Relaxed structures from a DFT study of an adlayer of CH3O on Si-terminated MnP-type RhSi(011) (axes b < a < c)

They can include metastable forms and reference structures, such as a clean host or a free molecule. Learned potentials proposed many of the starting structures, and made any amorphous part.

A slab (C12H36O12Rh48Si48), relaxed in rev-vdW-DF2 with the first 48 atoms held:
156
Lattice="13.2151 0 0 -5.5688 11.9845 0 0 0 25" pbc="T T F"
Si 12.645 1.027 6
Si 5.431 1.414 6
Si 7.949 4.023 6
Si 0.735 4.41 6
Si 3.253 7.019 6
Si 9.255 7.406 6
Si -1.443 10.016 6
Si 4.559 10.403 6
Rh 10.353 0.718 6.726
Rh 1.421 2.201 6.726
Rh 5.657 3.714 6.726
Rh 9.94 5.197 6.726
Rh 0.961 6.71 6.726
Rh 5.244 8.194 6.726
Rh -3.735 9.707 6.726
Rh 0.548 11.19 6.726
Rh 3.475 0.243 6.992
Rh 7.711 1.756 6.992
Rh -1.221 3.239 6.992
Rh 3.015 4.752 6.992
Rh 7.298 6.235 6.992
Rh -1.681 7.748 6.992
Rh 2.602 9.231 6.992
Rh 6.838 10.744 6.992
Si 3.701 2.543 7.718
Si 9.702 2.93 7.718
Si -0.995 5.539 7.718
Si 5.006 5.926 7.718
Si 7.524 8.535 7.718
Si 0.31 8.922 7.718
Si 2.828 11.531 7.718
Si -4.386 11.918 7.718
Si 0.161 2.173 8.795
Si 6.162 2.559 8.795
Si 8.68 5.169 8.795
Si 1.466 5.556 8.795
Si 3.984 8.165 8.795
Si -3.23 8.552 8.795
Si -0.712 11.161 8.795
Si 5.289 11.548 8.795
Rh 6.848 0.35 9.521
Rh 11.084 1.863 9.521
Rh 2.152 3.346 9.521
Rh 6.388 4.859 9.521
Rh -2.544 6.343 9.521
Rh 1.692 7.856 9.521
Rh 5.975 9.339 9.521
Rh -3.004 10.852 9.521
Rh 4.236 1.387 9.735
Rh 8.424 2.913 9.713
Rh -0.449 4.411 9.746
Rh 3.722 5.896 9.745
Rh 8.047 7.366 9.696
Rh -0.966 8.91 9.714
Rh 3.352 10.361 9.755
Rh 7.581 11.949 9.764
Si 10.452 4.069 10.44
Si 5.758 7.056 10.441
Si 8.236 9.696 10.422
Si 9.097 0.711 10.466
Si 1.948 1.113 10.506
Si 4.418 3.706 10.495
Si -0.263 6.724 10.51
Si 1.072 10.067 10.463
Si 5.612 0.348 11.644
Si 11.608 0.767 11.685
Si 0.907 3.373 11.652
Si 6.915 3.733 11.661
Si 9.425 6.372 11.674
Si 2.228 6.685 11.65
Si 4.727 9.354 11.694
Si -2.427 9.762 11.659
Rh 6.786 10.488 12.139
Rh 3.214 0.044 12.191
Rh 7.699 1.509 12.209
Rh -1.45 3.136 12.178
Rh 7.105 6.118 12.157
Rh -1.786 7.48 12.16
Rh 2.432 9.038 12.199
Rh 2.955 4.445 12.319
Rh 0.578 1.082 12.42
Rh 5.03 2.617 12.417
Rh 9.169 4.084 12.388
Rh 4.506 7.058 12.396
Rh 8.791 8.579 12.368
Rh -0.102 10.142 12.398
Rh 4.111 11.556 12.411
Rh 0.254 5.568 12.506
Si -4.287 10.856 13.245
Si 9.866 1.903 13.271
Si 5.234 4.901 13.269
Si -2.06 5.262 13.254
Si 6.535 8.263 13.252
Si 1.847 11.293 13.282
O 3.704 1.442 13.996
Si 2.733 2.89 14.088
O -0.698 8.361 14.066
Si 0.517 7.143 14.216
O 1.892 8.177 14.201
O 1.252 2.003 14.315
H 3.733 7.419 14.829
O 10.133 1.63 14.899
H -0.183 3.41 14.897
O 5.601 4.889 14.9
O -2.338 5.664 14.865
O 6.504 8.599 14.88
H -1.993 9.734 14.909
O -4.035 10.787 14.895
O 1.673 11.155 14.94
H -0.682 11.974 14.853
H 6.943 3.286 14.965
H 8.803 5.37 15.011
H 9.345 7.069 15.077
C 2.975 8.161 15.146
H 3.43 9.161 15.149
C 4.128 0.712 15.178
H -0.558 1.697 15.239
C 0.241 2.448 15.232
C -1.245 9.007 15.242
C 9.602 6.038 15.383
H 2.721 5.368 15.549
H 7.199 11.177 15.479
H 3.26 0.187 15.599
H 7.49 1.151 15.566
C 6.303 3.894 15.629
O 3.074 3.31 15.657
H 10.691 3.486 15.702
O 0.573 6.769 15.823
H 5.858 6.825 15.799
H -0.433 9.514 15.786
C 7.575 0.12 15.946
H 4.548 1.413 15.909
H -1.731 8.259 15.884
C -5.013 11.019 15.908
C 10.143 2.569 15.967
C 6.28 7.81 16.041
H 5.591 3.228 16.145
H 2.591 7.906 16.144
H 0.686 2.551 16.234
H 9.113 2.846 16.253
C 2.949 4.579 16.28
H 3.039 11.947 16.294
H 6.934 4.395 16.382
H -0.383 5.002 16.399
H 9.648 5.981 16.483
H -4.718 11.904 16.495
H 7.238 7.668 16.573
H 8.164 10.142 16.573
H 5.595 8.357 16.709
H 10.627 2.092 16.834
H 3.892 4.832 16.787
C -0.159 6.013 16.766
H 1.31 11.968 16.788
H 2.141 4.535 17.025
H -1.113 6.504 17.014
H 0.45 5.943 17.681

A slab (C14H42O14Rh48Si48), relaxed in rev-vdW-DF2 with the first 48 atoms held:
166
Lattice="13.2151 0 0 -5.5688 11.9845 0 0 0 25" pbc="T T F"
Si 12.645 1.027 6
Si 5.431 1.414 6
Si 7.949 4.023 6
Si 0.735 4.41 6
Si 3.253 7.019 6
Si 9.255 7.406 6
Si -1.443 10.016 6
Si 4.559 10.403 6
Rh 10.353 0.718 6.726
Rh 1.421 2.201 6.726
Rh 5.657 3.714 6.726
Rh 9.94 5.197 6.726
Rh 0.961 6.71 6.726
Rh 5.244 8.194 6.726
Rh -3.735 9.707 6.726
Rh 0.548 11.19 6.726
Rh 3.475 0.243 6.992
Rh 7.711 1.756 6.992
Rh -1.221 3.239 6.992
Rh 3.015 4.752 6.992
Rh 7.298 6.235 6.992
Rh -1.681 7.748 6.992
Rh 2.602 9.231 6.992
Rh 6.838 10.744 6.992
Si 3.701 2.543 7.718
Si 9.702 2.93 7.718
Si -0.995 5.539 7.718
Si 5.006 5.926 7.718
Si 7.524 8.535 7.718
Si 0.31 8.922 7.718
Si 2.828 11.531 7.718
Si -4.386 11.918 7.718
Si 0.161 2.173 8.795
Si 6.162 2.559 8.795
Si 8.68 5.169 8.795
Si 1.466 5.556 8.795
Si 3.984 8.165 8.795
Si -3.23 8.552 8.795
Si -0.712 11.161 8.795
Si 5.289 11.548 8.795
Rh 6.848 0.35 9.521
Rh 11.084 1.863 9.521
Rh 2.152 3.346 9.521
Rh 6.388 4.859 9.521
Rh -2.544 6.343 9.521
Rh 1.692 7.856 9.521
Rh 5.975 9.339 9.521
Rh -3.004 10.852 9.521
Rh 4.236 1.387 9.733
Rh 8.421 2.915 9.725
Rh 3.72 5.891 9.744
Rh 8.04 7.363 9.698
Rh -0.969 8.903 9.735
Rh -0.461 4.401 9.781
Rh 3.353 10.362 9.752
Rh 7.587 11.938 9.77
Si 5.755 7.054 10.429
Si 8.244 9.683 10.436
Si 1.068 10.075 10.446
Si 9.087 0.723 10.481
Si 1.95 1.107 10.514
Si 4.43 3.701 10.492
Si 10.438 4.082 10.513
Si -0.282 6.729 10.524
Si 5.647 0.367 11.634
Si 11.635 0.732 11.646
Si 0.883 3.364 11.63
Si 9.387 6.343 11.607
Si 2.205 6.671 11.618
Si 6.954 3.742 11.668
Si 4.731 9.356 11.665
Si -2.423 9.726 11.656
Rh 3.231 0.029 12.186
Rh 11.701 2.985 12.243
Rh 7.072 6.133 12.168
Rh -1.82 7.417 12.223
Rh 2.435 9.046 12.179
Rh 6.81 10.471 12.164
Rh 7.733 1.5 12.254
Rh 2.954 4.423 12.298
Rh 0.602 1.073 12.442
Rh 5.06 2.623 12.418
Rh 4.47 7.059 12.367
Rh 8.781 8.559 12.396
Rh -0.086 10.168 12.39
Rh 4.116 11.546 12.4
Rh 9.232 4.153 12.486
Rh 0.315 5.649 12.493
Si -4.227 10.823 13.247
Si 5.21 4.915 13.256
Si 6.487 8.247 13.253
Si 1.867 11.271 13.277
Si 10.011 1.717 13.632
Si -2.411 5.551 13.596
O 3.712 1.423 14.006
O -0.6 8.511 14.029
Si 2.757 2.895 14.077
O -1.171 4.444 14.069
Si 0.571 7.26 14.142
O 1.94 8.273 14.239
O 1.211 2.152 14.33
O 9.143 2.829 14.625
H 3.744 7.296 14.634
H 5.128 0.127 14.74
H 6.356 11.236 14.684
H 9.17 7.754 14.796
O 10.875 1.046 14.934
O 5.43 4.984 14.911
O 6.343 8.593 14.886
H -1.938 9.83 14.863
O -3.842 10.858 14.878
H 4.626 11.048 15.035
O 1.767 11.117 14.951
C 4.345 0.783 15.138
H 6.755 3.381 15.063
O 10.344 6.055 15.127
H 8.266 6.25 15.126
C 3.077 8.067 15.074
H 3.618 9.019 15.132
C -1.169 9.129 15.203
C 5.516 11.667 15.256
C -0.868 4.039 15.425
C 9.178 6.814 15.387
H 7.36 1.16 15.464
H -1.196 3.002 15.548
H -0.025 1.066 15.563
C 0.947 1.564 15.627
O 3.166 3.311 15.638
H 0.212 4.127 15.556
H 2.56 5.309 15.575
H 3.604 0.175 15.675
C 6.198 4.089 15.698
O 0.421 6.611 15.652
H -0.379 9.677 15.742
H 4.77 1.545 15.802
H 5.646 6.857 15.837
H -1.621 8.355 15.841
H 7.954 9.605 15.757
C 7.544 0.167 15.904
H 1.724 0.845 15.891
C 9.267 3.069 16.033
C -4.417 10.252 16.026
H -1.382 4.7 16.131
H 2.769 7.743 16.08
C 6.021 7.864 16.063
H 9.474 4.135 16.196
H 8.577 0.14 16.287
C 2.845 4.525 16.291
H 6.915 4.672 16.298
H 5.736 11.598 16.338
H 0.908 2.354 16.389
H 5.535 3.526 16.377
H 10.072 2.461 16.464
H 8.322 2.804 16.533
H 9.169 7.066 16.46
H -3.645 9.662 16.548
H 5.264 8.429 16.633
H 6.85 0.01 16.747
H 6.92 7.78 16.698
H -4.772 11.038 16.715
H 3.719 4.87 16.866
H 2.005 4.362 16.991
C 0.466 7.107 16.979
H 0.753 8.17 17.027
H -0.524 6.989 17.448
H 1.198 6.52 17.559

A slab (C14H42O14Rh48Si48), relaxed in rev-vdW-DF2 with the first 48 atoms held:
166
Lattice="13.2151 0 0 -5.5688 11.9845 0 0 0 25" pbc="T T F"
Si 12.645 1.027 6
Si 5.431 1.414 6
Si 7.949 4.023 6
Si 0.735 4.41 6
Si 3.253 7.019 6
Si 9.255 7.406 6
Si -1.443 10.016 6
Si 4.559 10.403 6
Rh 10.353 0.718 6.726
Rh 1.421 2.201 6.726
Rh 5.657 3.714 6.726
Rh 9.94 5.197 6.726
Rh 0.961 6.71 6.726
Rh 5.244 8.194 6.726
Rh -3.735 9.707 6.726
Rh 0.548 11.19 6.726
Rh 3.475 0.243 6.992
Rh 7.711 1.756 6.992
Rh -1.221 3.239 6.992
Rh 3.015 4.752 6.992
Rh 7.298 6.235 6.992
Rh -1.681 7.748 6.992
Rh 2.602 9.231 6.992
Rh 6.838 10.744 6.992
Si 3.701 2.543 7.718
Si 9.702 2.93 7.718
Si -0.995 5.539 7.718
Si 5.006 5.926 7.718
Si 7.524 8.535 7.718
Si 0.31 8.922 7.718
Si 2.828 11.531 7.718
Si -4.386 11.918 7.718
Si 0.161 2.173 8.795
Si 6.162 2.559 8.795
Si 8.68 5.169 8.795
Si 1.466 5.556 8.795
Si 3.984 8.165 8.795
Si -3.23 8.552 8.795
Si -0.712 11.161 8.795
Si 5.289 11.548 8.795
Rh 6.848 0.35 9.521
Rh 11.084 1.863 9.521
Rh 2.152 3.346 9.521
Rh 6.388 4.859 9.521
Rh -2.544 6.343 9.521
Rh 1.692 7.856 9.521
Rh 5.975 9.339 9.521
Rh -3.004 10.852 9.521
Rh 4.23 1.383 9.71
Rh 3.73 5.921 9.704
Rh 8.058 7.377 9.707
Rh 7.556 11.914 9.708
Rh 8.451 2.95 9.803
Rh -0.461 4.391 9.783
Rh -0.945 8.94 9.804
Rh 3.362 10.381 9.777
Si 4.403 3.729 10.438
Si 5.771 7.076 10.439
Si 8.227 9.721 10.437
Si 9.121 0.74 10.525
Si 1.941 1.083 10.457
Si 10.505 4.064 10.547
Si -0.276 6.737 10.529
Si 1.116 10.052 10.542
Si 5.594 0.363 11.609
Si 11.597 0.742 11.606
Si 9.429 6.363 11.627
Si 2.207 6.74 11.604
Si 0.914 3.49 11.699
Si 6.948 3.804 11.687
Si 4.733 9.479 11.696
Si -2.444 9.794 11.698
Rh 3.298 0.152 12.198
Rh 7.577 1.57 12.202
Rh -1.37 2.981 12.212
Rh 3.015 4.56 12.198
Rh 7.126 6.144 12.179
Rh -1.806 7.565 12.24
Rh 2.455 8.983 12.216
Rh 6.827 10.554 12.193
Rh 4.961 2.602 12.347
Rh 0.714 1.138 12.394
Rh 4.529 7.121 12.358
Rh 8.775 8.607 12.36
Rh 9.239 4.065 12.52
Rh 0.308 5.806 12.519
Rh -0.147 10.072 12.504
Rh 4.118 11.778 12.515
Si 5.206 4.939 13.237
Si 6.495 8.303 13.236
Si 2.701 2.326 13.253
Si -4.203 10.928 13.259
Si 9.68 1.916 13.723
Si 0.307 7.933 13.744
O 6.627 0.853 14.12
O -1.039 4.811 14.172
Si 10.485 5.063 14.212
O -2.672 6.764 14.223
Si 1.07 11.133 14.187
O 11.327 2.2 14.257
O 1.958 8.2 14.265
O 2.735 10.843 14.257
H 9.158 8.305 14.453
H 11.861 0.2 14.605
H 2.439 6.198 14.687
H 3.81 7.353 14.679
H -0.051 1.423 14.792
O 2.533 2.296 14.928
H 0.554 3.731 14.874
O 5.326 4.813 14.897
O 6.229 8.27 14.895
O -4.037 10.647 14.897
C 12.093 1.218 14.964
C 2.75 7.22 14.958
H 5.148 1.953 15.072
H 6.798 2.656 15.095
C -3.473 7.589 15.064
H 4.151 9.633 15.127
C 6.221 1.734 15.182
O 8.987 1.651 15.219
H 7.396 4.904 15.24
C -0.241 4.371 15.274
O -0.411 7.789 15.259
C 3.482 10.453 15.416
H 2.949 4.27 15.498
H 6.616 10.229 15.503
H 9.032 6.984 15.646
H -1.402 10.117 15.645
O 9.969 4.685 15.748
C 6.436 5.153 15.725
H -2.812 8.179 15.718
O 0.559 10.841 15.746
H -1.265 11.892 15.708
H 0.203 5.241 15.78
H 4.075 11.312 15.763
H 1.956 0.467 15.868
C 2.851 3.261 15.923
C 6.618 9.2 15.893
H 11.88 1.29 16.045
H -0.843 3.791 15.988
H 6.426 6.229 15.952
H 2.652 7.374 16.045
C -0.827 10.951 16.078
C -4.043 11.458 16.058
H 6.418 1.262 16.155
H 2.808 10.123 16.22
H 7.631 8.973 16.265
H 3.805 3.006 16.412
H -5.074 11.577 16.438
C 9.283 1.985 16.555
C 0.112 7.922 16.568
H 0.885 8.702 16.629
H 10.283 2.425 16.671
H 2.051 3.252 16.683
H 6.346 4.575 16.66
H 5.904 9.126 16.73
H -2.042 6.027 16.839
H -3.459 10.944 16.839
H 8.55 2.721 16.928
H 0.53 6.964 16.926
C 10.404 5.252 16.98
H 9.211 1.073 17.174
H -0.714 8.203 17.242
H -0.909 10.929 17.176
H 9.542 5.702 17.5
H 10.818 4.458 17.624

A slab (C14H42O14Rh48Si48), relaxed in rev-vdW-DF2 with the first 48 atoms held:
166
Lattice="13.2151 0 0 -5.5688 11.9845 0 0 0 25" pbc="T T F"
Si 12.645 1.027 6
Si 5.431 1.414 6
Si 7.949 4.023 6
Si 0.735 4.41 6
Si 3.253 7.019 6
Si 9.255 7.406 6
Si -1.443 10.016 6
Si 4.559 10.403 6
Rh 10.353 0.718 6.726
Rh 1.421 2.201 6.726
Rh 5.657 3.714 6.726
Rh 9.94 5.197 6.726
Rh 0.961 6.71 6.726
Rh 5.244 8.194 6.726
Rh -3.735 9.707 6.726
Rh 0.548 11.19 6.726
Rh 3.475 0.243 6.992
Rh 7.711 1.756 6.992
Rh -1.221 3.239 6.992
Rh 3.015 4.752 6.992
Rh 7.298 6.235 6.992
Rh -1.681 7.748 6.992
Rh 2.602 9.231 6.992
Rh 6.838 10.744 6.992
Si 3.701 2.543 7.718
Si 9.702 2.93 7.718
Si -0.995 5.539 7.718
Si 5.006 5.926 7.718
Si 7.524 8.535 7.718
Si 0.31 8.922 7.718
Si 2.828 11.531 7.718
Si -4.386 11.918 7.718
Si 0.161 2.173 8.795
Si 6.162 2.559 8.795
Si 8.68 5.169 8.795
Si 1.466 5.556 8.795
Si 3.984 8.165 8.795
Si -3.23 8.552 8.795
Si -0.712 11.161 8.795
Si 5.289 11.548 8.795
Rh 6.848 0.35 9.521
Rh 11.084 1.863 9.521
Rh 2.152 3.346 9.521
Rh 6.388 4.859 9.521
Rh -2.544 6.343 9.521
Rh 1.692 7.856 9.521
Rh 5.975 9.339 9.521
Rh -3.004 10.852 9.521
Rh 4.226 1.38 9.733
Rh 8.423 2.921 9.719
Rh 8.041 7.363 9.705
Rh -0.97 8.896 9.748
Rh -0.461 4.399 9.785
Rh 3.719 5.892 9.752
Rh 3.344 10.353 9.756
Rh 7.593 11.94 9.761
Si 9.107 0.721 10.438
Si 5.762 7.05 10.433
Si 8.258 9.684 10.429
Si 1.951 1.112 10.523
Si 4.409 3.704 10.499
Si 10.46 4.087 10.502
Si -0.291 6.723 10.545
Si 1.047 10.06 10.491
Si 5.581 0.342 11.636
Si 11.662 0.75 11.608
Si 0.877 3.397 11.646
Si 6.906 3.744 11.624
Si 9.388 6.327 11.598
Si 2.189 6.657 11.626
Si 4.74 9.355 11.65
Si -2.397 9.702 11.684
Rh 6.817 10.492 12.138
Rh 3.213 0.011 12.198
Rh 7.618 1.44 12.161
Rh 7.063 6.13 12.195
Rh -1.832 7.385 12.241
Rh 2.458 9.04 12.2
Rh 11.7 2.993 12.271
Rh 2.94 4.426 12.348
Rh 0.604 1.079 12.447
Rh 5.026 2.638 12.417
Rh 9.213 4.157 12.428
Rh 4.468 7.051 12.355
Rh 8.783 8.549 12.39
Rh 4.139 11.577 12.374
Rh 0.295 5.685 12.539
Rh -0.076 10.159 12.482
Si 6.495 8.287 13.19
Si 5.223 4.908 13.304
Si -4.236 10.811 13.259
Si 1.903 11.256 13.27
Si 10.18 1.608 13.573
Si -2.47 5.536 13.652
O 3.714 1.503 14.037
O 8.678 2.409 13.979
O -1.181 4.503 14.143
Si 2.691 2.922 14.159
Si 0.445 7.374 14.174
O 1.981 8.173 14.25
O 1.16 2.12 14.332
O -0.429 8.818 14.424
H 3.995 7.879 14.635
H -2.494 8.945 14.587
H 5.144 0.202 14.721
O 6.178 8.522 14.835
O 5.435 4.683 14.945
H 2.976 6.431 14.87
H 8.938 7.564 14.869
O -3.885 10.844 14.894
O 2.056 11.524 14.922
H 8.082 6.014 15.021
C 3.023 7.523 14.998
H 4.606 9.899 14.997
H 6.233 10.608 15.024
C 4.429 0.916 15.149
O 10.901 1.329 15.053
H 7.231 3.359 15.091
O 10.152 5.893 15.18
C -1.611 8.889 15.232
C 8.128 2.752 15.269
H -0.042 0.85 15.408
C 8.941 6.59 15.399
C 5.641 9.735 15.351
C -0.935 4.106 15.511
C 0.843 1.47 15.587
H 0.146 4.077 15.64
H 4.955 1.702 15.709
H -1.378 3.116 15.664
H 6.096 6.534 15.684
O 0.354 6.608 15.653
H 8.17 9.322 15.746
H 3.724 0.384 15.805
H 7.858 1.831 15.803
O 3.032 3.24 15.756
H 8.873 3.335 15.834
H -1.547 9.806 15.839
H 0.668 10.21 15.762
H 1.678 0.857 15.932
H -1.701 8.004 15.878
C 5.655 5.587 16.018
C -4.431 10.19 16.023
C 1.538 10.818 16.04
H 9.589 0.082 16.102
H 2.927 7.78 16.068
H -1.371 4.839 16.198
H 2.097 5.069 16.157
C 10.424 0.776 16.273
H 0.599 2.228 16.342
H 4.703 5.81 16.526
H 8.83 6.768 16.481
H 5.643 9.666 16.451
H 2.314 10.151 16.456
H -5.053 10.897 16.601
C 2.515 4.186 16.664
H 6.328 5.103 16.746
H -3.609 9.853 16.676
H 11.255 0.236 16.756
H 1.252 11.549 16.816
H 0.52 8.262 16.946
H 10.093 1.577 16.955
C 0.428 7.163 16.955
H 1.715 3.736 17.282
H 3.32 4.501 17.346
H 1.302 6.748 17.486
H -0.479 6.893 17.521

A slab (C14H42O14Rh48Si48), relaxed in rev-vdW-DF2 with the first 48 atoms held:
166
Lattice="13.2151 0 0 -5.5688 11.9845 0 0 0 25" pbc="T T F"
Si 12.645 1.027 6
Si 5.431 1.414 6
Si 7.949 4.023 6
Si 0.735 4.41 6
Si 3.253 7.019 6
Si 9.255 7.406 6
Si -1.443 10.016 6
Si 4.559 10.403 6
Rh 10.353 0.718 6.726
Rh 1.421 2.201 6.726
Rh 5.657 3.714 6.726
Rh 9.94 5.197 6.726
Rh 0.961 6.71 6.726
Rh 5.244 8.194 6.726
Rh -3.735 9.707 6.726
Rh 0.548 11.19 6.726
Rh 3.475 0.243 6.992
Rh 7.711 1.756 6.992
Rh -1.221 3.239 6.992
Rh 3.015 4.752 6.992
Rh 7.298 6.235 6.992
Rh -1.681 7.748 6.992
Rh 2.602 9.231 6.992
Rh 6.838 10.744 6.992
Si 3.701 2.543 7.718
Si 9.702 2.93 7.718
Si -0.995 5.539 7.718
Si 5.006 5.926 7.718
Si 7.524 8.535 7.718
Si 0.31 8.922 7.718
Si 2.828 11.531 7.718
Si -4.386 11.918 7.718
Si 0.161 2.173 8.795
Si 6.162 2.559 8.795
Si 8.68 5.169 8.795
Si 1.466 5.556 8.795
Si 3.984 8.165 8.795
Si -3.23 8.552 8.795
Si -0.712 11.161 8.795
Si 5.289 11.548 8.795
Rh 6.848 0.35 9.521
Rh 11.084 1.863 9.521
Rh 2.152 3.346 9.521
Rh 6.388 4.859 9.521
Rh -2.544 6.343 9.521
Rh 1.692 7.856 9.521
Rh 5.975 9.339 9.521
Rh -3.004 10.852 9.521
Rh 4.234 1.383 9.704
Rh 3.73 5.921 9.704
Rh 8.057 7.376 9.704
Rh 7.553 11.913 9.704
Rh 8.45 2.951 9.808
Rh -0.463 4.389 9.783
Rh -0.942 8.943 9.808
Rh 3.361 10.381 9.783
Si 1.945 1.084 10.438
Si 4.404 3.728 10.435
Si 5.769 7.077 10.438
Si 8.227 9.72 10.436
Si 9.116 0.744 10.527
Si -0.276 6.736 10.527
Si 10.505 4.061 10.557
Si 1.113 10.053 10.556
Si 5.603 0.365 11.625
Si 11.595 0.743 11.602
Si 9.426 6.357 11.625
Si 2.203 6.735 11.602
Si 0.91 3.489 11.697
Si 6.949 3.798 11.691
Si 4.733 9.482 11.697
Si -2.442 9.79 11.691
Rh 3.301 0.151 12.173
Rh 7.582 1.567 12.231
Rh -1.372 2.979 12.225
Rh 3.01 4.558 12.196
Rh 7.124 6.143 12.173
Rh -1.809 7.559 12.231
Rh 2.451 8.971 12.225
Rh 6.833 10.55 12.196
Rh 0.709 1.137 12.359
Rh 4.953 2.606 12.352
Rh 4.532 7.129 12.359
Rh 8.776 8.599 12.352
Rh 9.24 4.062 12.529
Rh 0.299 5.798 12.515
Rh -0.152 10.054 12.529
Rh 4.122 11.79 12.515
Si 2.682 2.308 13.245
Si 5.201 4.95 13.225
Si 6.505 8.3 13.245
Si -4.191 10.942 13.226
Si 9.684 1.926 13.754
Si 0.293 7.918 13.754
O 6.703 0.781 14.203
O -1.048 4.805 14.185
Si 10.48 5.074 14.219
O -2.688 6.774 14.203
O 2.775 10.798 14.185
Si 1.087 11.065 14.22
O 11.337 2.165 14.284
O 1.946 8.158 14.283
H 5.48 2.438 14.496
H -3.912 8.43 14.495
H 11.9 0.157 14.551
H 2.509 6.149 14.551
H -0.038 1.385 14.842
H 3.786 7.377 14.841
O 2.45 2.264 14.909
H 0.56 3.761 14.914
O 5.343 4.822 14.886
O 6.273 8.255 14.909
H 4.383 9.754 14.915
O -4.053 10.815 14.887
C 12.105 1.157 14.967
C 2.715 7.15 14.966
C 5.926 1.606 15.073
C -3.463 7.6 15.073
H 7.363 4.38 15.248
O 8.958 1.752 15.259
C -0.25 4.392 15.3
O -0.432 7.743 15.259
H -2.031 10.384 15.253
C 3.573 10.385 15.301
H 5.112 1.026 15.53
H 3.021 4.188 15.52
H 8.941 7.021 15.535
H 6.841 10.179 15.522
H 3.017 0.076 15.622
C 6.543 5.006 15.637
H 6.856 6.062 15.608
C -2.857 11.003 15.643
H 6.583 2.042 15.839
O 9.952 4.719 15.755
H 0.174 5.277 15.8
H -2.803 8.04 15.835
O 0.559 10.71 15.755
H 3.997 11.27 15.801
C 2.867 3.174 15.918
C 6.689 9.165 15.919
H 11.858 1.167 16.042
H -0.848 3.807 16.013
H 2.468 7.16 16.041
H 2.975 9.8 16.014
H 3.816 2.84 16.369
H 7.64 8.831 16.368
C 9.402 2.014 16.573
H 10.375 2.52 16.599
C 0.011 8.005 16.573
H 0.984 8.512 16.598
H 2.094 3.195 16.704
H 6.329 4.717 16.68
H 5.917 9.183 16.706
H -3.072 10.706 16.683
H 7.344 0.045 16.857
H -2.047 6.04 16.856
C 10.37 5.293 16.988
C 0.976 11.284 16.988
H 9.475 1.064 17.137
H 8.67 2.666 17.08
H 0.085 7.056 17.137
H -0.721 8.656 17.08
H 9.51 5.78 17.477
H 0.116 11.773 17.475
H 10.742 4.497 17.655
H 1.346 10.488 17.656
